Relaxed structures: Fddd Sc2S3(001) on Fm-3m Ar(110)

1 cell of Sc2S3(001) on 2 of Ar(110), with [1-10] along [1-1-2]; the film is strained by −0.3% and −0.9% in the plane and +0.4% along its normal. The learned potential PET-MAD placed the film on the substrate, for up to three pairs of terminations. DFT then relaxed up to 6 Å on each side of the interface, with the rest of the substrate held and the rest of the film rigid, and the same atoms of each slab alone.

The strained slab of Fddd Sc2S3(001) alone (24 S and 16 Sc atoms), relaxed in r2SCAN+rVV10:
40
Lattice="3.6603 5.1765 0 -3.6603 5.1765 0 0 0 33.6" pbc="T T F"
S 1.95 7.418 6.675
S -1.737 7.743 6.674
Sc 1.94 4.993 6.944
Sc 0.106 7.579 8.428
Sc 0.108 2.404 8.456
S 0.106 4.979 8.556
S 0.111 10.179 8.557
S 1.902 7.533 10.296
S -1.684 7.629 10.297
Sc 1.94 4.991 10.408
S 0.156 5.027 12.233
Sc 0.111 7.58 12.176
S 0.064 10.134 12.233
Sc -1.721 4.992 13.982
S -1.665 7.578 14.029
S 1.889 7.58 14.029
Sc 1.94 4.991 14.077
S -3.502 4.957 15.827
S 0.058 5.03 15.825
Sc 0.111 7.582 15.882
Sc -1.719 4.992 17.716
S -1.669 7.544 17.773
S 1.888 7.618 17.773
Sc 0.109 2.402 19.52
S -3.496 4.99 19.57
S 0.061 4.991 19.568
Sc 0.11 7.579 19.618
S -1.675 2.439 21.367
Sc -1.718 4.991 21.421
S -1.769 7.545 21.364
Sc 0.11 2.403 23.191
S 0.074 4.945 23.301
S -3.515 5.04 23.302
S -1.72 7.59 25.044
S 1.936 7.566 25.045
Sc 1.938 4.991 25.142
Sc -1.724 4.991 25.17
Sc 0.109 2.404 26.655
S 0.119 4.828 26.926
S -3.565 5.154 26.925
